Relaxed structures from a DFT study of the etch step *RuF4 + *F → RuF5(g) (the Ru is an adatom, and takes F from the terrace) on Ru(0001) with 4.0 F per nm² on its terrace

They can include metastable forms and reference structures, such as a clean host or a free molecule. Learned potentials proposed many of the starting structures, and made any amorphous part.

A slab (F8Ru65), relaxed in r2SCAN+rVV10 with the first 32 atoms held:
73
Lattice="10.788 0 0 -5.394 9.3427 0 0 0 20" pbc="T T F"
Ru 0 1.557 6
Ru 2.697 1.557 6
Ru 5.394 1.557 6
Ru 8.091 1.557 6
Ru -1.348 3.893 6
Ru 1.349 3.893 6
Ru 4.046 3.893 6
Ru 6.743 3.893 6
Ru -2.697 6.229 6
Ru 0 6.229 6
Ru 2.697 6.229 6
Ru 5.394 6.229 6
Ru -4.045 8.564 6
Ru -1.348 8.564 6
Ru 1.349 8.564 6
Ru 4.046 8.564 6
Ru 1.349 0.779 8.126
Ru 4.045 0.779 8.126
Ru 6.743 0.779 8.126
Ru 9.44 0.779 8.126
Ru 0 3.114 8.126
Ru 2.697 3.114 8.126
Ru 5.394 3.114 8.126
Ru 8.091 3.114 8.126
Ru -1.348 5.45 8.126
Ru 1.349 5.45 8.126
Ru 4.046 5.45 8.126
Ru 6.743 5.45 8.126
Ru -2.697 7.786 8.126
Ru 0 7.786 8.126
Ru 2.697 7.786 8.126
Ru 5.394 7.786 8.126
Ru 2.695 1.566 10.222
Ru 5.392 1.562 10.248
Ru 8.102 1.559 10.249
Ru -2.699 6.214 10.25
Ru 0.001 6.229 10.223
Ru 5.392 6.232 10.244
Ru -1.329 8.58 10.243
Ru -0.002 1.57 10.276
Ru -1.337 3.889 10.296
Ru 1.352 3.896 10.283
Ru 4.038 3.897 10.288
Ru 6.751 3.899 10.256
Ru 2.695 6.231 10.273
Ru -4.062 8.574 10.252
Ru 1.358 8.562 10.278
Ru 4.042 8.578 10.271
Ru -2.675 7.799 12.239
Ru 1.369 0.763 12.29
Ru 4.008 0.781 12.27
Ru 6.768 0.81 12.299
Ru 9.45 0.776 12.296
Ru 5.445 3.095 12.287
Ru 8.076 3.089 12.297
Ru -1.345 5.498 12.285
Ru 4.056 5.473 12.315
Ru 6.72 5.506 12.295
Ru -0.013 7.759 12.272
Ru 2.716 7.831 12.3
Ru 5.402 7.761 12.307
Ru -0.007 3.101 12.357
Ru 2.76 3.083 12.378
Ru 1.355 5.535 12.377
F 2.668 0.121 13.901
F 6.733 2.334 13.936
F -1.264 6.906 13.911
F 6.339 6.759 13.973
F 3.109 2.642 14.423
F 0.339 3.319 14.429
Ru 2.098 4.337 14.407
F 3.847 5.344 14.406
F 1.178 6.087 14.419

A slab (F8Ru65), relaxed in r2SCAN+rVV10 with the first 32 atoms held:
73
Lattice="10.788 0 0 -5.394 9.3427 0 0 0 20" pbc="T T F"
Ru 0 1.557 6
Ru 2.697 1.557 6
Ru 5.394 1.557 6
Ru 8.091 1.557 6
Ru -1.348 3.893 6
Ru 1.349 3.893 6
Ru 4.046 3.893 6
Ru 6.743 3.893 6
Ru -2.697 6.229 6
Ru 0 6.229 6
Ru 2.697 6.229 6
Ru 5.394 6.229 6
Ru -4.045 8.564 6
Ru -1.348 8.564 6
Ru 1.349 8.564 6
Ru 4.046 8.564 6
Ru 1.349 0.779 8.126
Ru 4.045 0.779 8.126
Ru 6.743 0.779 8.126
Ru 9.44 0.779 8.126
Ru 0 3.114 8.126
Ru 2.697 3.114 8.126
Ru 5.394 3.114 8.126
Ru 8.091 3.114 8.126
Ru -1.348 5.45 8.126
Ru 1.349 5.45 8.126
Ru 4.046 5.45 8.126
Ru 6.743 5.45 8.126
Ru -2.697 7.786 8.126
Ru 0 7.786 8.126
Ru 2.697 7.786 8.126
Ru 5.394 7.786 8.126
Ru 0.011 1.563 10.246
Ru 5.393 1.567 10.223
Ru -1.347 3.903 10.249
Ru 2.694 6.229 10.225
Ru -4.05 8.57 10.226
Ru 1.356 8.572 10.236
Ru 2.692 1.578 10.286
Ru 8.087 1.561 10.251
Ru 1.357 3.894 10.297
Ru 4.049 3.899 10.286
Ru 6.731 3.899 10.293
Ru -2.685 6.232 10.266
Ru -0.005 6.221 10.259
Ru 5.387 6.227 10.282
Ru -1.357 8.561 10.262
Ru 4.044 8.559 10.285
Ru 1.358 0.75 12.292
Ru 4.08 0.768 12.273
Ru 6.7 0.769 12.266
Ru 9.437 0.823 12.283
Ru -0.025 3.102 12.292
Ru 8.143 3.104 12.287
Ru -1.347 5.453 12.284
Ru 1.333 5.493 12.292
Ru 6.776 5.463 12.328
Ru -2.734 7.803 12.29
Ru 0.006 7.789 12.281
Ru 2.66 7.759 12.275
Ru 5.435 7.829 12.293
Ru 2.689 3.115 12.354
Ru 5.453 3.09 12.385
Ru 4.052 5.525 12.384
F 5.374 0.093 13.907
F 9.439 2.306 13.939
F 1.415 6.938 13.922
F -4.033 8.58 13.941
F 5.797 2.636 14.432
F 3.022 3.31 14.428
Ru 4.781 4.329 14.415
F 6.534 5.341 14.417
F 3.839 6.063 14.431

A slab (F8Ru65), relaxed in r2SCAN+rVV10 with the first 32 atoms held:
73
Lattice="10.788 0 0 -5.394 9.3427 0 0 0 20" pbc="T T F"
Ru 0 1.557 6
Ru 2.697 1.557 6
Ru 5.394 1.557 6
Ru 8.091 1.557 6
Ru -1.348 3.893 6
Ru 1.349 3.893 6
Ru 4.046 3.893 6
Ru 6.743 3.893 6
Ru -2.697 6.229 6
Ru 0 6.229 6
Ru 2.697 6.229 6
Ru 5.394 6.229 6
Ru -4.045 8.564 6
Ru -1.348 8.564 6
Ru 1.349 8.564 6
Ru 4.046 8.564 6
Ru 1.349 0.779 8.126
Ru 4.045 0.779 8.126
Ru 6.743 0.779 8.126
Ru 9.44 0.779 8.126
Ru 0 3.114 8.126
Ru 2.697 3.114 8.126
Ru 5.394 3.114 8.126
Ru 8.091 3.114 8.126
Ru -1.348 5.45 8.126
Ru 1.349 5.45 8.126
Ru 4.046 5.45 8.126
Ru 6.743 5.45 8.126
Ru -2.697 7.786 8.126
Ru 0 7.786 8.126
Ru 2.697 7.786 8.126
Ru 5.394 7.786 8.126
Ru 2.694 1.562 10.226
Ru 8.102 1.567 10.235
Ru 6.743 3.898 10.245
Ru 0 6.227 10.225
Ru -1.34 8.572 10.232
Ru 4.049 8.565 10.245
Ru 0 1.572 10.293
Ru 5.387 1.566 10.27
Ru -1.337 3.888 10.292
Ru 1.35 3.897 10.287
Ru 4.034 3.9 10.292
Ru -2.702 6.221 10.256
Ru 2.695 6.22 10.293
Ru 5.395 6.232 10.258
Ru -4.058 8.568 10.257
Ru 1.35 8.558 10.268
Ru 1.369 0.748 12.287
Ru 3.995 0.763 12.27
Ru 6.756 0.784 12.269
Ru 9.418 0.75 12.294
Ru 5.453 3.117 12.299
Ru 8.052 3.115 12.296
Ru -1.365 5.486 12.285
Ru 4.084 5.476 12.342
Ru 6.733 5.466 12.277
Ru -2.701 7.786 12.28
Ru -0.042 7.752 12.269
Ru 2.723 7.839 12.297
Ru 5.4 7.774 12.279
Ru -0.014 3.109 12.355
Ru 2.76 3.084 12.385
Ru 1.35 5.521 12.386
F 2.682 0.092 13.914
F -1.276 6.949 13.914
F 6.758 2.622 13.965
F 2.88 9.257 13.953
F 3.093 2.625 14.429
F 0.312 3.298 14.427
Ru 2.072 4.314 14.414
F 3.822 5.324 14.433
F 1.124 6.044 14.431

A slab (F8Ru65, net moment 1.5 μB), relaxed in r2SCAN+rVV10 with the first 32 atoms held:
73
Lattice="10.788 0 0 -5.394 9.3427 0 0 0 22.5" pbc="T T F"
Ru 0 1.557 6
Ru 2.697 1.557 6
Ru 5.394 1.557 6
Ru 8.091 1.557 6
Ru -1.348 3.893 6
Ru 1.349 3.893 6
Ru 4.046 3.893 6
Ru 6.743 3.893 6
Ru -2.697 6.229 6
Ru 0 6.229 6
Ru 2.697 6.229 6
Ru 5.394 6.229 6
Ru -4.045 8.564 6
Ru -1.348 8.564 6
Ru 1.349 8.564 6
Ru 4.046 8.564 6
Ru 1.349 0.779 8.126
Ru 4.045 0.779 8.126
Ru 6.743 0.779 8.126
Ru 9.44 0.779 8.126
Ru 0 3.114 8.126
Ru 2.697 3.114 8.126
Ru 5.394 3.114 8.126
Ru 8.091 3.114 8.126
Ru -1.348 5.45 8.126
Ru 1.349 5.45 8.126
Ru 4.046 5.45 8.126
Ru 6.743 5.45 8.126
Ru -2.697 7.786 8.126
Ru 0 7.786 8.126
Ru 2.697 7.786 8.126
Ru 5.394 7.786 8.126
Ru 0.012 1.563 10.247
Ru 5.394 1.566 10.224
Ru -1.346 3.903 10.249
Ru 2.693 6.23 10.225
Ru -4.049 8.571 10.227
Ru 1.357 8.572 10.237
Ru 2.692 1.579 10.288
Ru 8.088 1.561 10.251
Ru 1.358 3.893 10.298
Ru 4.049 3.899 10.287
Ru 6.734 3.9 10.291
Ru -2.686 6.23 10.268
Ru -0.006 6.221 10.26
Ru 5.389 6.229 10.279
Ru -1.357 8.561 10.263
Ru 4.044 8.56 10.286
Ru 1.36 0.751 12.295
Ru 4.08 0.766 12.273
Ru 6.701 0.77 12.267
Ru 9.438 0.823 12.283
Ru -0.024 3.102 12.294
Ru 8.144 3.104 12.288
Ru -1.349 5.452 12.286
Ru 1.331 5.493 12.292
Ru 6.773 5.461 12.332
Ru -2.734 7.801 12.291
Ru 0.005 7.788 12.282
Ru 2.66 7.759 12.276
Ru 5.437 7.828 12.294
Ru 2.695 3.118 12.356
Ru 5.453 3.083 12.368
Ru 4.046 5.527 12.366
F 5.373 0.095 13.907
F 9.44 2.308 13.939
F 1.412 6.938 13.922
F -4.041 8.581 13.942
F 5.795 2.637 14.433
F 3.035 3.316 14.449
Ru 4.778 4.327 14.416
F 6.515 5.335 14.436
F 3.833 6.057 14.432

A slab (F3Ru64), relaxed in r2SCAN+rVV10 with the first 32 atoms held:
67
Lattice="10.788 0 0 -5.394 9.3427 0 0 0 22.5" pbc="T T F"
Ru 0 1.557 6
Ru 2.697 1.557 6
Ru 5.394 1.557 6
Ru 8.091 1.557 6
Ru -1.348 3.893 6
Ru 1.349 3.893 6
Ru 4.046 3.893 6
Ru 6.743 3.893 6
Ru -2.697 6.229 6
Ru 0 6.229 6
Ru 2.697 6.229 6
Ru 5.394 6.229 6
Ru -4.045 8.564 6
Ru -1.348 8.564 6
Ru 1.349 8.564 6
Ru 4.046 8.564 6
Ru 1.349 0.779 8.126
Ru 4.045 0.779 8.126
Ru 6.743 0.779 8.126
Ru 9.44 0.779 8.126
Ru 0 3.114 8.126
Ru 2.697 3.114 8.126
Ru 5.394 3.114 8.126
Ru 8.091 3.114 8.126
Ru -1.348 5.45 8.126
Ru 1.349 5.45 8.126
Ru 4.046 5.45 8.126
Ru 6.743 5.45 8.126
Ru -2.697 7.786 8.126
Ru 0 7.786 8.126
Ru 2.697 7.786 8.126
Ru 5.394 7.786 8.126
Ru 5.394 1.568 10.243
Ru -1.353 3.903 10.249
Ru -4.048 8.567 10.222
Ru -1.355 8.555 10.248
Ru 1.353 8.562 10.246
Ru 0.007 1.559 10.252
Ru 2.687 1.57 10.278
Ru 8.086 1.558 10.258
Ru 1.352 3.9 10.272
Ru 4.043 3.89 10.259
Ru 6.738 3.895 10.271
Ru -2.691 6.229 10.26
Ru -0.001 6.225 10.269
Ru 2.687 6.233 10.256
Ru 5.386 6.234 10.261
Ru 4.039 8.558 10.279
Ru 1.355 0.75 12.304
Ru 4.078 0.79 12.289
Ru 6.701 0.759 12.296
Ru 9.421 0.811 12.294
Ru -0.021 3.116 12.306
Ru 2.705 3.14 12.305
Ru 8.108 3.124 12.307
Ru 5.374 3.154 12.3
Ru 4.037 5.445 12.303
Ru 6.732 5.428 12.295
Ru -1.355 5.469 12.298
Ru 1.356 5.456 12.307
Ru -2.735 7.779 12.307
Ru 0.005 7.799 12.305
Ru 2.701 7.754 12.301
Ru 5.405 7.789 12.312
F 5.41 0.02 13.937
F 9.447 2.317 13.937
F -4.023 8.615 13.944

A slab (F8Ru65), relaxed in r2SCAN+rVV10 with the first 32 atoms held:
73
Lattice="10.788 0 0 -5.394 9.3427 0 0 0 22.5" pbc="T T F"
Ru 0 1.557 6
Ru 2.697 1.557 6
Ru 5.394 1.557 6
Ru 8.091 1.557 6
Ru -1.348 3.893 6
Ru 1.349 3.893 6
Ru 4.046 3.893 6
Ru 6.743 3.893 6
Ru -2.697 6.229 6
Ru 0 6.229 6
Ru 2.697 6.229 6
Ru 5.394 6.229 6
Ru -4.045 8.564 6
Ru -1.348 8.564 6
Ru 1.349 8.564 6
Ru 4.046 8.564 6
Ru 1.349 0.779 8.126
Ru 4.045 0.779 8.126
Ru 6.743 0.779 8.126
Ru 9.44 0.779 8.126
Ru 0 3.114 8.126
Ru 2.697 3.114 8.126
Ru 5.394 3.114 8.126
Ru 8.091 3.114 8.126
Ru -1.348 5.45 8.126
Ru 1.349 5.45 8.126
Ru 4.046 5.45 8.126
Ru 6.743 5.45 8.126
Ru -2.697 7.786 8.126
Ru 0 7.786 8.126
Ru 2.697 7.786 8.126
Ru 5.394 7.786 8.126
Ru 2.694 1.553 10.247
Ru -2.716 6.236 10.241
Ru -1.347 8.57 10.238
Ru 0.003 1.575 10.254
Ru 5.399 1.558 10.252
Ru 8.09 1.559 10.279
Ru -1.334 3.879 10.263
Ru 1.358 3.9 10.281
Ru 4.04 3.902 10.266
Ru 6.741 3.887 10.253
Ru 0.005 6.234 10.25
Ru 2.698 6.223 10.274
Ru 5.387 6.227 10.301
Ru -4.053 8.553 10.251
Ru 1.353 8.562 10.261
Ru 4.036 8.566 10.255
Ru 1.324 0.725 12.278
Ru 4.059 0.79 12.264
Ru 6.746 0.788 12.294
Ru 9.455 0.76 12.301
Ru 2.792 3.037 12.339
Ru 5.404 3.092 12.284
Ru 8.073 3.13 12.308
Ru -1.4 5.44 12.253
Ru 4.019 5.434 12.347
Ru 6.767 5.413 12.293
Ru -2.639 7.795 12.286
Ru -0.05 7.806 12.294
Ru 2.678 7.81 12.291
Ru 5.378 7.822 12.296
Ru -0.008 3.099 12.361
Ru 1.331 5.579 12.359
F 0.024 0.021 13.926
F 8.081 4.662 13.923
F -1.41 7.68 13.983
F 2.83 2.404 14.343
F 0.035 3.108 14.425
Ru 1.775 4.109 14.367
F 3.558 5.145 14.364
F 0.848 5.867 14.364
F 1.938 4.174 16.222

A slab (F8Ru65), relaxed in r2SCAN+rVV10 with the first 32 atoms held:
73
Lattice="10.788 0 0 -5.394 9.3427 0 0 0 22.5" pbc="T T F"
Ru 0 1.557 6
Ru 2.697 1.557 6
Ru 5.394 1.557 6
Ru 8.091 1.557 6
Ru -1.348 3.893 6
Ru 1.349 3.893 6
Ru 4.046 3.893 6
Ru 6.743 3.893 6
Ru -2.697 6.229 6
Ru 0 6.229 6
Ru 2.697 6.229 6
Ru 5.394 6.229 6
Ru -4.045 8.564 6
Ru -1.348 8.564 6
Ru 1.349 8.564 6
Ru 4.046 8.564 6
Ru 1.349 0.779 8.126
Ru 4.045 0.779 8.126
Ru 6.743 0.779 8.126
Ru 9.44 0.779 8.126
Ru 0 3.114 8.126
Ru 2.697 3.114 8.126
Ru 5.394 3.114 8.126
Ru 8.091 3.114 8.126
Ru -1.348 5.45 8.126
Ru 1.349 5.45 8.126
Ru 4.046 5.45 8.126
Ru 6.743 5.45 8.126
Ru -2.697 7.786 8.126
Ru 0 7.786 8.126
Ru 2.697 7.786 8.126
Ru 5.394 7.786 8.126
Ru -0.007 1.562 10.239
Ru -1.344 3.884 10.246
Ru 1.342 3.894 10.248
Ru 6.74 3.895 10.23
Ru -2.697 6.246 10.248
Ru -0.004 6.232 10.25
Ru 2.704 1.557 10.282
Ru 5.386 1.554 10.275
Ru 8.079 1.553 10.28
Ru 4.04 3.883 10.285
Ru 2.709 6.215 10.257
Ru 5.379 6.218 10.308
Ru -4.046 8.554 10.252
Ru -1.353 8.564 10.277
Ru 1.35 8.575 10.255
Ru 4.042 8.559 10.255
Ru 1.304 0.752 12.284
Ru 4.041 0.788 12.341
Ru 6.751 0.772 12.298
Ru 9.451 0.758 12.297
Ru -0.004 3.125 12.275
Ru 2.578 3.069 12.339
Ru 8.098 3.149 12.279
Ru -1.387 5.43 12.283
Ru 1.312 5.49 12.28
Ru 6.802 5.468 12.282
Ru -2.696 7.792 12.289
Ru 0.017 7.776 12.292
Ru 2.659 7.766 12.296
Ru 5.389 7.81 12.299
Ru 5.492 3.065 12.353
Ru 4.037 5.458 12.37
F 0.005 0.008 13.93
F -2.597 4.731 13.924
F 1.376 6.981 13.922
F 1.985 3.303 14.34
F 4.012 1.303 14.36
F 5.978 3.261 14.371
Ru 3.996 3.36 14.375
F 3.989 5.369 14.441
F 3.968 3.168 16.231

A slab (F8Ru65), relaxed in r2SCAN+rVV10 with the first 32 atoms held:
73
Lattice="10.788 0 0 -5.394 9.3427 0 0 0 22.5" pbc="T T F"
Ru 0 1.557 6
Ru 2.697 1.557 6
Ru 5.394 1.557 6
Ru 8.091 1.557 6
Ru -1.348 3.893 6
Ru 1.349 3.893 6
Ru 4.046 3.893 6
Ru 6.743 3.893 6
Ru -2.697 6.229 6
Ru 0 6.229 6
Ru 2.697 6.229 6
Ru 5.394 6.229 6
Ru -4.045 8.564 6
Ru -1.348 8.564 6
Ru 1.349 8.564 6
Ru 4.046 8.564 6
Ru 1.349 0.779 8.126
Ru 4.045 0.779 8.126
Ru 6.743 0.779 8.126
Ru 9.44 0.779 8.126
Ru 0 3.114 8.126
Ru 2.697 3.114 8.126
Ru 5.394 3.114 8.126
Ru 8.091 3.114 8.126
Ru -1.348 5.45 8.126
Ru 1.349 5.45 8.126
Ru 4.046 5.45 8.126
Ru 6.743 5.45 8.126
Ru -2.697 7.786 8.126
Ru 0 7.786 8.126
Ru 2.697 7.786 8.126
Ru 5.394 7.786 8.126
Ru 2.696 1.557 10.234
Ru 5.395 1.561 10.229
Ru -2.695 6.24 10.24
Ru -0.003 1.568 10.267
Ru 8.099 1.55 10.264
Ru -1.327 3.893 10.258
Ru 1.359 3.902 10.278
Ru 4.044 3.907 10.281
Ru 6.736 3.89 10.262
Ru -0.006 6.238 10.253
Ru 2.697 6.233 10.271
Ru 5.387 6.235 10.272
Ru -4.054 8.567 10.251
Ru -1.34 8.564 10.268
Ru 1.356 8.565 10.261
Ru 4.038 8.573 10.276
Ru 1.334 0.76 12.277
Ru 4.03 0.762 12.267
Ru 6.728 0.803 12.322
Ru 9.447 0.778 12.302
Ru 2.782 3.04 12.331
Ru 5.414 3.047 12.293
Ru 8.134 3.142 12.28
Ru 4.012 5.449 12.337
Ru -1.401 5.452 12.286
Ru 6.751 5.454 12.271
Ru 1.327 5.579 12.344
Ru -2.736 7.795 12.301
Ru -0.016 7.791 12.285
Ru 2.698 7.823 12.295
Ru 5.413 7.799 12.313
Ru -0.006 3.095 12.363
F -2.519 4.611 13.924
F -4.031 7.263 13.944
F 6.014 1.943 13.998
F 2.802 2.405 14.332
F 3.581 5.176 14.348
F 0.058 3.146 14.437
Ru 1.795 4.141 14.368
F 0.901 5.931 14.363
F 1.977 4.227 16.22
